Relaxed structures from a DFT study of these cases:
- a 2-atom Au cluster on bare α-Al2O3(0001)
- a single Au adatom on bare α-Al2O3(0001)
- a 3-atom Au cluster on bare α-Al2O3(0001)
- a 4-atom Au cluster on bare α-Al2O3(0001)
- a 5-atom Au cluster on bare α-Al2O3(0001)
- a 6-atom Au cluster on bare α-Al2O3(0001)

They can include metastable forms and reference structures, such as a clean host or a free molecule. Learned potentials proposed many of the starting structures, and made any amorphous part.

A slab (Al56Au3O84, net moment 1 μB), relaxed in PBEsol with the first 35 atoms held:
143
Lattice="12.5758 0 0 -6.2879 10.891 0 0 0 25.3" pbc="T T F"
Al 0.001 0 2
Al 8.085 1.556 2
Al 3.594 3.112 2
Al -0.897 4.668 2
Al 7.187 6.224 2
Al 2.696 7.78 2
Al -1.796 9.336 2
O 11.002 0.59 2.137
O 1.299 1.069 2.137
O 3.871 1.453 2.137
O 6.511 2.146 2.137
O 9.383 2.625 2.137
O -0.621 3.009 2.137
O 2.019 3.702 2.137
O 4.892 4.181 2.137
O 7.464 4.565 2.137
O -2.472 5.258 2.137
O 0.401 5.737 2.137
O 2.972 6.121 2.137
O 5.612 6.814 2.137
O -4.091 7.293 2.137
O -1.519 7.677 2.137
O 1.121 8.369 2.137
O 3.994 8.848 2.137
O 6.565 9.233 2.137
O -3.37 9.925 2.137
O -0.498 10.404 2.137
O 2.074 10.789 2.137
Al 5.39 1.038 3.002
Al 0.899 2.593 3.002
Al 8.984 4.149 3.002
Al 4.492 5.705 3.002
Al 0.001 7.261 3.002
Al -4.49 8.817 3.002
Al 3.594 10.373 3.002
Al 2.689 0.52 3.29
Al 10.782 2.075 3.296
Al 6.293 3.636 3.296
Al 1.795 5.189 3.298
Al -2.697 6.739 3.296
Al 5.393 8.297 3.298
Al 0.903 9.851 3.295
O 4.288 0.059 4.288
O 6.793 0.562 4.301
O 9.598 0.933 4.289
O -0.214 1.622 4.28
O 2.316 2.117 4.293
O 5.1 2.492 4.29
O 7.857 3.16 4.308
O 10.377 3.671 4.288
O 0.617 4.049 4.294
O 3.377 4.743 4.286
O 5.893 5.227 4.293
O 8.694 5.59 4.286
O -1.112 6.293 4.297
O 1.4 6.792 4.297
O 4.206 7.16 4.296
O 6.969 7.836 4.288
O -3.094 8.326 4.281
O -0.287 8.734 4.311
O 2.476 9.4 4.293
O 4.988 9.895 4.281
O -4.771 10.264 4.276
Al 8.108 1.543 5.21
Al 3.59 3.144 5.186
Al -0.904 4.666 5.194
Al 7.193 6.219 5.198
Al 2.698 7.785 5.2
Al -1.825 9.314 5.181
Al -6.285 10.886 5.167
Al 5.392 1.044 5.513
Al 0.892 2.603 5.621
Al 8.98 4.149 5.604
Al 4.499 5.722 5.607
Al 0.008 7.262 5.609
Al -4.509 8.801 5.625
Al 3.605 10.369 5.605
O 1.119 0.96 6.436
O -3.167 9.812 6.445
O 8.387 0.104 6.501
O 11.179 0.487 6.49
O 3.918 1.625 6.523
O 9.187 2.528 6.509
O -0.626 3.231 6.472
O 2.221 3.576 6.497
O 4.707 4.097 6.49
O 7.473 4.764 6.509
O -2.305 5.147 6.506
O 0.225 5.643 6.509
O 2.984 6.326 6.51
O 5.792 6.707 6.513
O 8.304 7.176 6.477
O -1.5 7.906 6.499
O 1.291 8.267 6.516
O 3.814 8.756 6.508
O 6.55 9.447 6.456
O 6.621 1.999 6.556
O -0.695 10.419 6.612
Al 2.651 0.484 7.37
Al 10.817 2.078 7.507
Al 6.289 3.658 7.54
Al 1.795 5.167 7.527
Al -2.708 6.749 7.513
Al 5.427 8.313 7.52
Al 0.93 9.852 7.56
Al 0.009 0.006 7.754
Al 8.121 1.55 7.831
Al 3.597 3.135 7.789
Al -0.878 4.652 7.789
Al 7.202 6.26 7.802
Al 2.712 7.772 7.793
Al -1.829 9.31 7.811
Al 5.44 1.038 8.181
O -4.739 10.415 8.527
O -0.353 1.536 8.614
O 2.43 2 8.619
O 5.109 2.678 8.616
O -2.953 8.228 8.641
O 4.072 0.013 8.654
O 6.985 0.442 8.654
O 9.646 1.146 8.675
O 7.69 3.084 8.66
O -1.997 3.549 8.667
O 0.636 4.218 8.658
Al 8.998 4.155 8.742
O 3.195 4.636 8.681
O 6.084 5.13 8.675
O 8.713 5.821 8.673
O -1.301 6.186 8.652
O 1.59 6.661 8.669
O 4.234 7.384 8.67
O 6.82 7.781 8.668
O -0.288 8.923 8.665
O 2.311 9.289 8.685
O 5.202 9.791 8.665
Al 4.5 5.716 8.78
Al 0.006 7.256 8.765
Al 3.616 10.367 8.785
Al 0.861 2.6 9.21
Al -4.482 8.822 9.194
Au 2.817 0.68 10.386
Au -4.053 9.382 11.61
Au 1.139 2.138 11.653

A slab (Al56Au3O84, net moment 1 μB), relaxed in rev-vdW-DF2 with the first 35 atoms held:
143
Lattice="12.5758 0 0 -6.2879 10.891 0 0 0 25.3" pbc="T T F"
Al 0.001 0 2
Al 8.085 1.556 2
Al 3.594 3.112 2
Al -0.897 4.668 2
Al 7.187 6.224 2
Al 2.696 7.78 2
Al -1.796 9.336 2
O 11.002 0.59 2.137
O 1.299 1.069 2.137
O 3.871 1.453 2.137
O 6.511 2.146 2.137
O 9.383 2.625 2.137
O -0.621 3.009 2.137
O 2.019 3.702 2.137
O 4.892 4.181 2.137
O 7.464 4.565 2.137
O -2.472 5.258 2.137
O 0.401 5.737 2.137
O 2.972 6.121 2.137
O 5.612 6.814 2.137
O -4.091 7.293 2.137
O -1.519 7.677 2.137
O 1.121 8.369 2.137
O 3.994 8.848 2.137
O 6.565 9.233 2.137
O -3.37 9.925 2.137
O -0.498 10.404 2.137
O 2.074 10.789 2.137
Al 5.39 1.038 3.002
Al 0.899 2.593 3.002
Al 8.984 4.149 3.002
Al 4.492 5.705 3.002
Al 0.001 7.261 3.002
Al -4.49 8.817 3.002
Al 3.594 10.373 3.002
Al 2.689 0.52 3.298
Al 10.782 2.075 3.304
Al 6.293 3.636 3.304
Al 1.796 5.189 3.305
Al -2.697 6.738 3.303
Al 5.392 8.297 3.305
Al 0.903 9.851 3.304
O 4.287 0.059 4.301
O 6.793 0.561 4.312
O 9.599 0.934 4.298
O -0.215 1.622 4.289
O 2.317 2.117 4.303
O 5.101 2.491 4.301
O 7.856 3.16 4.318
O 10.378 3.671 4.298
O 0.617 4.05 4.303
O 3.375 4.741 4.296
O 5.893 5.226 4.302
O 8.694 5.592 4.296
O -1.113 6.293 4.304
O 1.4 6.792 4.305
O 4.206 7.16 4.305
O 6.968 7.836 4.297
O -3.094 8.326 4.29
O -0.287 8.736 4.321
O 2.477 9.399 4.302
O 4.99 9.894 4.291
O -4.772 10.266 4.287
Al 8.11 1.542 5.22
Al 3.591 3.142 5.198
Al -0.903 4.669 5.204
Al 7.19 6.218 5.208
Al 2.699 7.785 5.21
Al -1.826 9.313 5.192
Al -6.286 10.888 5.181
Al 5.393 1.044 5.536
Al 0.891 2.604 5.634
Al 8.98 4.149 5.626
Al 4.497 5.721 5.626
Al 0.009 7.264 5.629
Al -4.509 8.801 5.638
Al 3.606 10.368 5.625
O 8.385 0.104 6.517
O 11.182 0.488 6.507
O 1.12 0.962 6.457
O 3.914 1.625 6.542
O 9.192 2.523 6.525
O -0.628 3.229 6.491
O 2.217 3.579 6.518
O 4.707 4.093 6.508
O 7.467 4.765 6.524
O -2.301 5.153 6.521
O 0.226 5.642 6.522
O 2.979 6.326 6.526
O 5.792 6.709 6.527
O 8.306 7.176 6.496
O -1.503 7.907 6.514
O 1.295 8.273 6.531
O 3.818 8.751 6.525
O 6.552 9.446 6.479
O -3.17 9.813 6.465
O 6.624 2.003 6.578
O -0.69 10.415 6.634
Al 2.65 0.484 7.395
Al 10.818 2.078 7.523
Al 1.792 5.172 7.541
Al -2.707 6.749 7.528
Al 5.424 8.311 7.536
Al 6.288 3.66 7.554
Al 0.935 9.851 7.574
Al 0.01 0.006 7.781
Al 8.127 1.552 7.848
Al 3.593 3.136 7.812
Al -0.881 4.658 7.807
Al 7.2 6.256 7.82
Al 2.712 7.772 7.812
Al -1.825 9.307 7.83
Al 5.443 1.036 8.243
O -0.352 1.539 8.64
O 5.107 2.68 8.646
O -4.739 10.417 8.565
O 4.075 0.008 8.682
O 6.995 0.442 8.683
O 9.647 1.142 8.704
O 2.428 2.002 8.652
O 7.695 3.086 8.688
O -2.001 3.555 8.694
O 0.633 4.222 8.678
O 3.196 4.638 8.71
O 6.079 5.132 8.703
O 8.711 5.816 8.699
O -1.297 6.189 8.682
O 1.585 6.668 8.698
O 4.232 7.375 8.699
O 6.819 7.778 8.69
O -2.955 8.229 8.661
O -0.286 8.919 8.696
O 2.319 9.29 8.713
O 5.198 9.792 8.695
Al 8.997 4.155 8.857
Al 4.499 5.714 8.881
Al 0.004 7.257 8.871
Al 3.618 10.368 8.884
Al 0.86 2.607 9.236
Al -4.485 8.819 9.222
Au 2.843 0.688 10.46
Au 1.143 2.201 11.701
Au -4.034 9.334 11.657

A slab (Al56Au3O84, net moment 1 μB), relaxed in PBEsol with the first 35 atoms held:
143
Lattice="12.5758 0 0 -6.2879 10.891 0 0 0 25.3" pbc="T T F"
Al 0.001 0 2
Al 8.085 1.556 2
Al 3.594 3.112 2
Al -0.897 4.668 2
Al 7.187 6.224 2
Al 2.696 7.78 2
Al -1.796 9.336 2
O 11.002 0.59 2.137
O 1.299 1.069 2.137
O 3.871 1.453 2.137
O 6.511 2.146 2.137
O 9.383 2.625 2.137
O -0.621 3.009 2.137
O 2.019 3.702 2.137
O 4.892 4.181 2.137
O 7.464 4.565 2.137
O -2.472 5.258 2.137
O 0.401 5.737 2.137
O 2.972 6.121 2.137
O 5.612 6.814 2.137
O -4.091 7.293 2.137
O -1.519 7.677 2.137
O 1.121 8.369 2.137
O 3.994 8.848 2.137
O 6.565 9.233 2.137
O -3.37 9.925 2.137
O -0.498 10.404 2.137
O 2.074 10.789 2.137
Al 5.39 1.038 3.002
Al 0.899 2.593 3.002
Al 8.984 4.149 3.002
Al 4.492 5.705 3.002
Al 0.001 7.261 3.002
Al -4.49 8.817 3.002
Al 3.594 10.373 3.002
Al 2.698 0.525 3.293
Al 10.78 2.079 3.296
Al 6.288 3.63 3.296
Al 1.796 5.185 3.299
Al -2.692 6.736 3.296
Al 5.385 8.297 3.294
Al 0.902 9.853 3.296
O 4.266 0.048 4.304
O 6.789 0.556 4.293
O 9.599 0.931 4.292
O -0.219 1.626 4.282
O 2.299 2.11 4.285
O 5.101 2.485 4.287
O 7.866 3.179 4.293
O 10.374 3.679 4.284
O 0.612 4.048 4.287
O 3.381 4.735 4.283
O 5.89 5.224 4.287
O 8.689 5.619 4.306
O -1.115 6.288 4.29
O 1.404 6.783 4.292
O 4.208 7.159 4.29
O 6.972 7.84 4.296
O -3.087 8.344 4.295
O -0.277 8.712 4.288
O 2.488 9.397 4.292
O 5.014 9.888 4.306
O -4.783 10.262 4.286
Al 0.004 0.032 5.182
Al 8.087 1.558 5.19
Al 3.588 3.116 5.184
Al -0.901 4.665 5.193
Al 7.161 6.212 5.206
Al 2.7 7.776 5.195
Al -1.769 9.319 5.201
Al -4.491 8.817 5.511
Al 5.389 1.038 5.598
Al 0.898 2.607 5.635
Al 8.985 4.155 5.606
Al 4.481 5.699 5.605
Al 0.01 7.249 5.605
Al 3.596 10.366 5.605
O 8.371 0.1 6.496
O 11.19 0.467 6.489
O 1.111 0.946 6.464
O 3.878 1.657 6.483
O 6.681 2.032 6.494
O 9.199 2.531 6.498
O -0.635 3.226 6.467
O 2.214 3.604 6.464
O 4.709 4.083 6.495
O 7.473 4.787 6.502
O -2.303 5.153 6.502
O 0.218 5.638 6.501
O 2.979 6.326 6.503
O 5.778 6.69 6.495
O -1.499 7.886 6.49
O 1.297 8.259 6.499
O 3.82 8.751 6.506
O -0.704 10.306 6.505
O 8.301 7.273 6.555
O 6.657 9.401 6.584
O -3.273 9.787 6.56
Al 2.689 0.574 7.478
Al 10.801 2.089 7.51
Al 6.273 3.624 7.503
Al 1.786 5.159 7.516
Al -2.665 6.725 7.539
Al 5.375 8.278 7.548
Al 0.9 9.85 7.507
Al -0.02 0.046 7.787
Al 8.088 1.554 7.779
Al 3.563 3.116 7.781
Al -0.875 4.639 7.793
Al 7.167 6.204 7.826
Al 2.687 7.769 7.787
Al -1.791 9.327 7.821
Al -4.495 8.764 8.154
O -0.372 1.563 8.626
O 2.42 2.012 8.603
O 5.093 2.701 8.649
O 0.636 4.21 8.637
O 6.776 7.745 8.638
O -2.926 8.216 8.626
O 6.967 0.441 8.653
O 9.611 1.149 8.651
O 7.668 3.071 8.654
O -2.012 3.55 8.665
O 3.18 4.628 8.669
O 6.056 5.091 8.676
O 8.707 5.799 8.655
O -1.29 6.167 8.672
O 1.581 6.656 8.664
O 4.2 7.366 8.681
O -0.267 8.921 8.672
O 2.287 9.297 8.66
O 5.173 9.795 8.655
O -4.763 10.445 8.66
O -2.219 10.871 8.651
Al 5.386 1.041 8.775
Al 8.982 4.136 8.777
Al 4.48 5.699 8.798
Al 0.003 7.25 8.797
Al 3.589 10.373 8.79
Al 0.896 2.598 9.225
Au 1.644 0.086 10.684
Au 0.972 2.46 11.709
Au 1.843 0.408 13.189

A slab (Al56Au3O84, net moment 1 μB), relaxed in rev-vdW-DF2 with the first 35 atoms held:
143
Lattice="12.5758 0 0 -6.2879 10.891 0 0 0 25.3" pbc="T T F"
Al 0.001 0 2
Al 8.085 1.556 2
Al 3.594 3.112 2
Al -0.897 4.668 2
Al 7.187 6.224 2
Al 2.696 7.78 2
Al -1.796 9.336 2
O 11.002 0.59 2.137
O 1.299 1.069 2.137
O 3.871 1.453 2.137
O 6.511 2.146 2.137
O 9.383 2.625 2.137
O -0.621 3.009 2.137
O 2.019 3.702 2.137
O 4.892 4.181 2.137
O 7.464 4.565 2.137
O -2.472 5.258 2.137
O 0.401 5.737 2.137
O 2.972 6.121 2.137
O 5.612 6.814 2.137
O -4.091 7.293 2.137
O -1.519 7.677 2.137
O 1.121 8.369 2.137
O 3.994 8.848 2.137
O 6.565 9.233 2.137
O -3.37 9.925 2.137
O -0.498 10.404 2.137
O 2.074 10.789 2.137
Al 5.39 1.038 3.002
Al 0.899 2.593 3.002
Al 8.984 4.149 3.002
Al 4.492 5.705 3.002
Al 0.001 7.261 3.002
Al -4.49 8.817 3.002
Al 3.594 10.373 3.002
Al 2.699 0.525 3.301
Al 10.78 2.079 3.304
Al 6.288 3.63 3.304
Al 1.796 5.185 3.306
Al -2.692 6.737 3.304
Al 5.385 8.297 3.302
Al 0.902 9.853 3.304
O 4.266 0.047 4.314
O 6.79 0.556 4.303
O 9.599 0.931 4.301
O -0.22 1.625 4.291
O 2.3 2.11 4.294
O 5.102 2.485 4.296
O 7.866 3.179 4.302
O 10.376 3.679 4.295
O 0.611 4.049 4.296
O 3.38 4.734 4.294
O 5.89 5.223 4.296
O 8.689 5.621 4.317
O -1.116 6.288 4.298
O 1.404 6.783 4.301
O 4.208 7.16 4.299
O 6.972 7.84 4.308
O -3.087 8.344 4.305
O -0.277 8.714 4.297
O 2.487 9.397 4.302
O 5.014 9.887 4.316
O -4.783 10.264 4.297
Al 0.003 0.032 5.194
Al 8.088 1.558 5.202
Al 3.589 3.115 5.196
Al -0.9 4.667 5.203
Al 7.16 6.211 5.217
Al 2.7 7.776 5.205
Al -1.769 9.319 5.212
Al -4.49 8.818 5.532
Al 5.39 1.038 5.617
Al 0.898 2.608 5.648
Al 8.986 4.155 5.626
Al 4.48 5.698 5.625
Al 0.01 7.251 5.624
Al 3.596 10.366 5.625
O 8.368 0.101 6.515
O 11.19 0.469 6.507
O 1.112 0.949 6.483
O 3.875 1.656 6.5
O 6.684 2.035 6.513
O 9.202 2.528 6.516
O -0.635 3.224 6.487
O 2.212 3.605 6.485
O 4.71 4.079 6.513
O 7.469 4.786 6.52
O -2.3 5.157 6.519
O 0.22 5.637 6.515
O 2.975 6.326 6.52
O 5.78 6.692 6.511
O -1.501 7.886 6.507
O 1.299 8.263 6.517
O 3.822 8.747 6.523
O -0.7 10.303 6.523
O 8.304 7.271 6.578
O 6.651 9.4 6.603
O -3.268 9.792 6.577
Al 2.691 0.575 7.495
Al 10.8 2.088 7.529
Al 6.273 3.622 7.521
Al 1.786 5.162 7.531
Al 0.902 9.851 7.524
Al -2.662 6.725 7.554
Al 5.372 8.276 7.564
Al -0.022 0.045 7.808
Al 8.089 1.555 7.801
Al 3.564 3.115 7.804
Al -0.876 4.642 7.811
Al 7.165 6.198 7.845
Al 2.686 7.771 7.807
Al -1.786 9.328 7.84
Al -4.496 8.761 8.211
O 2.419 2.013 8.629
O 6.964 0.446 8.682
O 9.61 1.144 8.682
O -0.37 1.564 8.653
O 5.093 2.695 8.68
O 7.674 3.073 8.684
O -2.015 3.555 8.692
O 0.635 4.214 8.659
O 3.183 4.63 8.697
O 6.05 5.092 8.704
O 8.706 5.794 8.683
O -1.285 6.17 8.699
O 1.576 6.661 8.693
O 4.197 7.36 8.708
O 6.772 7.739 8.666
O -2.92 8.217 8.655
O -0.266 8.917 8.702
O 2.294 9.301 8.689
O 5.17 9.797 8.685
O -4.764 10.445 8.685
O -2.212 10.872 8.68
Al 5.387 1.04 8.873
Al 8.982 4.136 8.875
Al 4.479 5.699 8.893
Al 0.003 7.252 8.891
Al 3.591 10.374 8.884
Al 0.896 2.604 9.249
Au 1.678 0.028 10.751
Au 0.971 2.465 11.74
Au 1.893 0.401 13.267

A slab (Al56Au4O84), relaxed in r2SCAN+rVV10 with the first 35 atoms held:
144
Lattice="12.5758 0 0 -6.2879 10.891 0 0 0 25.3" pbc="T T F"
Al 0.001 0 2
Al 8.085 1.556 2
Al 3.594 3.112 2
Al -0.897 4.668 2
Al 7.187 6.224 2
Al 2.696 7.78 2
Al -1.796 9.336 2
O 11.002 0.59 2.137
O 1.299 1.069 2.137
O 3.871 1.453 2.137
O 6.511 2.146 2.137
O 9.383 2.625 2.137
O -0.621 3.009 2.137
O 2.019 3.702 2.137
O 4.892 4.181 2.137
O 7.464 4.565 2.137
O -2.472 5.258 2.137
O 0.401 5.737 2.137
O 2.972 6.121 2.137
O 5.612 6.814 2.137
O -4.091 7.293 2.137
O -1.519 7.677 2.137
O 1.121 8.369 2.137
O 3.994 8.848 2.137
O 6.565 9.233 2.137
O -3.37 9.925 2.137
O -0.498 10.404 2.137
O 2.074 10.789 2.137
Al 5.39 1.038 3.002
Al 0.899 2.593 3.002
Al 8.984 4.149 3.002
Al 4.492 5.705 3.002
Al 0.001 7.261 3.002
Al -4.49 8.817 3.002
Al 3.594 10.373 3.002
Al 2.698 0.518 3.283
Al 10.785 2.079 3.276
Al 6.287 3.635 3.284
Al 1.797 5.184 3.284
Al -2.696 6.745 3.285
Al 5.395 8.293 3.281
Al 0.892 9.853 3.283
O 4.292 0.067 4.28
O 6.811 0.554 4.303
O 9.579 0.934 4.285
O -0.225 1.606 4.28
O 2.304 2.118 4.277
O 5.112 2.488 4.288
O 7.868 3.179 4.284
O 10.376 3.67 4.278
O 0.613 4.043 4.274
O 3.384 4.739 4.282
O 5.894 5.235 4.284
O 8.695 5.595 4.279
O -1.115 6.282 4.286
O 1.395 6.779 4.282
O 4.197 7.174 4.3
O 6.969 7.841 4.272
O -3.085 8.336 4.28
O -0.287 8.711 4.284
O 2.479 9.397 4.293
O 4.99 9.904 4.268
O -4.768 10.263 4.26
Al 8.08 1.585 5.185
Al 3.597 3.117 5.18
Al -0.897 4.661 5.171
Al 7.19 6.233 5.18
Al 2.667 7.766 5.196
Al -1.798 9.337 5.184
Al -6.255 10.873 5.156
Al 3.598 10.37 5.49
Al 5.388 1.03 5.596
Al 0.909 2.588 5.602
Al 8.982 4.166 5.578
Al 4.496 5.713 5.592
Al -0.016 7.254 5.592
Al -4.48 8.811 5.616
O 1.109 0.945 6.431
O -0.625 3.232 6.43
O 6.561 9.446 6.429
O 11.104 0.454 6.495
O 3.878 1.661 6.482
O 6.706 2.017 6.486
O 9.195 2.528 6.484
O 2.207 3.596 6.462
O 4.714 4.09 6.48
O 7.479 4.759 6.491
O -2.311 5.139 6.495
O 0.214 5.633 6.481
O 2.982 6.344 6.487
O 5.789 6.709 6.48
O 8.299 7.174 6.453
O -1.517 7.879 6.486
O 1.283 8.242 6.477
O 3.806 8.837 6.544
O -3.175 9.823 6.453
O -0.669 10.308 6.492
O 8.462 0.07 6.583
Al 10.813 2.103 7.395
Al 2.678 0.51 7.483
Al 6.282 3.639 7.486
Al 1.789 5.159 7.488
Al -2.717 6.765 7.495
Al 5.439 8.302 7.518
Al 0.865 9.821 7.533
Al -6.245 10.86 7.731
Al 8.073 1.562 7.802
Al 3.57 3.101 7.764
Al -0.886 4.662 7.756
Al 7.195 6.254 7.766
Al 2.675 7.752 7.805
Al -1.843 9.332 7.772
Al 3.576 10.319 8.122
O -0.345 1.558 8.47
O 6.952 0.451 8.642
O 9.642 1.103 8.644
O 2.438 2.006 8.619
O 5.108 2.698 8.622
O 7.691 3.08 8.645
O -2.02 3.536 8.611
O 0.621 4.208 8.611
O 3.195 4.634 8.63
O 6.078 5.122 8.626
O 8.702 5.821 8.639
O -1.311 6.175 8.636
O 1.549 6.644 8.641
O 4.222 7.355 8.621
O 6.824 7.779 8.603
O -2.968 8.239 8.613
O -0.315 8.907 8.646
O 2.281 9.294 8.605
O 5.159 9.809 8.579
O -4.754 10.436 8.589
O -2.209 10.864 8.633
Al 8.984 4.166 8.692
Al 5.374 1.038 8.78
Al 4.5 5.699 8.767
Al -0.022 7.251 8.779
Al 0.894 2.582 9.082
Al -4.498 8.824 9.168
Au 10.796 1.406 10.518
Au 0.457 0.078 11.313
Au 0.244 2.669 11.588
Au -4.617 8.752 11.63

A slab (Al56Au4O84), relaxed in r2SCAN+rVV10 with the first 35 atoms held:
144
Lattice="12.5758 0 0 -6.2879 10.891 0 0 0 25.3" pbc="T T F"
Al 0.001 0 2
Al 8.085 1.556 2
Al 3.594 3.112 2
Al -0.897 4.668 2
Al 7.187 6.224 2
Al 2.696 7.78 2
Al -1.796 9.336 2
O 11.002 0.59 2.137
O 1.299 1.069 2.137
O 3.871 1.453 2.137
O 6.511 2.146 2.137
O 9.383 2.625 2.137
O -0.621 3.009 2.137
O 2.019 3.702 2.137
O 4.892 4.181 2.137
O 7.464 4.565 2.137
O -2.472 5.258 2.137
O 0.401 5.737 2.137
O 2.972 6.121 2.137
O 5.612 6.814 2.137
O -4.091 7.293 2.137
O -1.519 7.677 2.137
O 1.121 8.369 2.137
O 3.994 8.848 2.137
O 6.565 9.233 2.137
O -3.37 9.925 2.137
O -0.498 10.404 2.137
O 2.074 10.789 2.137
Al 5.39 1.038 3.002
Al 0.899 2.593 3.002
Al 8.984 4.149 3.002
Al 4.492 5.705 3.002
Al 0.001 7.261 3.002
Al -4.49 8.817 3.002
Al 3.594 10.373 3.002
Al 2.692 0.515 3.287
Al 10.781 2.075 3.287
Al 6.291 3.626 3.281
Al 1.792 5.187 3.286
Al -2.691 6.745 3.285
Al 5.394 8.304 3.284
Al 0.898 9.855 3.286
O 4.281 0.07 4.278
O 6.789 0.568 4.278
O 9.592 0.934 4.278
O -0.215 1.616 4.283
O 2.297 2.112 4.28
O 5.095 2.507 4.296
O 7.869 3.174 4.278
O 10.388 3.672 4.282
O 0.613 4.044 4.281
O 3.384 4.725 4.287
O 5.894 5.236 4.28
O 8.705 5.593 4.27
O -1.102 6.285 4.278
O 1.421 6.782 4.299
O 4.199 7.155 4.288
O 6.955 7.828 4.289
O -3.092 8.338 4.276
O -0.284 8.713 4.283
O 2.477 9.403 4.279
O 4.988 9.898 4.274
O -4.784 10.264 4.279
Al 8.088 1.556 5.171
Al 3.567 3.098 5.19
Al -0.895 4.669 5.181
Al 7.218 6.211 5.163
Al 2.699 7.811 5.195
Al -1.801 9.336 5.177
Al 6.282 10.884 5.182
Al 4.495 5.709 5.499
Al 5.387 1.035 5.584
Al 0.888 2.585 5.591
Al 8.996 4.145 5.596
Al 0.004 7.258 5.593
Al -4.499 8.825 5.621
Al 3.596 10.382 5.592
O 8.282 7.173 6.44
O -3.178 9.827 6.448
O 8.367 0.11 6.477
O 11.171 0.483 6.483
O 1.115 0.972 6.479
O 3.891 1.683 6.492
O 6.685 2.038 6.469
O 9.198 2.522 6.474
O -0.615 3.217 6.485
O 2.191 3.576 6.476
O 4.722 4.164 6.536
O 7.467 4.778 6.459
O -2.29 5.151 6.472
O 0.223 5.638 6.484
O 3.051 6.288 6.544
O -1.507 7.884 6.471
O 1.31 8.248 6.483
O 3.799 8.766 6.478
O 6.545 9.445 6.459
O -0.68 10.317 6.48
O 5.717 6.655 6.558
Al 6.321 3.612 7.438
Al 2.682 0.49 7.486
Al 10.78 2.073 7.481
Al 1.774 5.169 7.516
Al -2.699 6.76 7.474
Al 5.402 8.335 7.535
Al 0.887 9.86 7.477
Al 7.227 6.274 7.746
Al 8.096 1.553 7.751
Al 3.579 3.102 7.799
Al -0.915 4.671 7.762
Al 2.693 7.81 7.802
Al -1.829 9.329 7.761
Al -6.27 10.877 7.766
Al 4.454 5.736 8.147
O 6.966 0.46 8.619
O 9.601 1.149 8.634
O -0.4 1.519 8.626
O 2.465 1.99 8.644
O 5.134 2.702 8.619
O 7.696 3.092 8.603
O -2.031 3.562 8.635
O 0.603 4.243 8.637
O 3.199 4.647 8.593
O 6.051 5.131 8.602
O 8.714 5.795 8.604
O -1.306 6.196 8.627
O 1.555 6.683 8.619
O 4.224 7.374 8.605
O 6.831 7.782 8.598
O -2.962 8.229 8.578
O -0.29 8.926 8.617
O 2.284 9.331 8.64
O 5.166 9.806 8.65
O -4.756 10.43 8.587
O -2.198 10.862 8.628
Al 5.389 1.037 8.76
Al 0.892 2.587 8.787
Al -0.016 7.27 8.793
Al 3.593 10.386 8.805
Al 8.986 4.153 8.901
Al -4.479 8.817 9.17
Au 6.608 4.877 10.622
Au -4.244 9.452 11.529
Au 7.752 7.004 11.784
Au 7.453 4.691 13
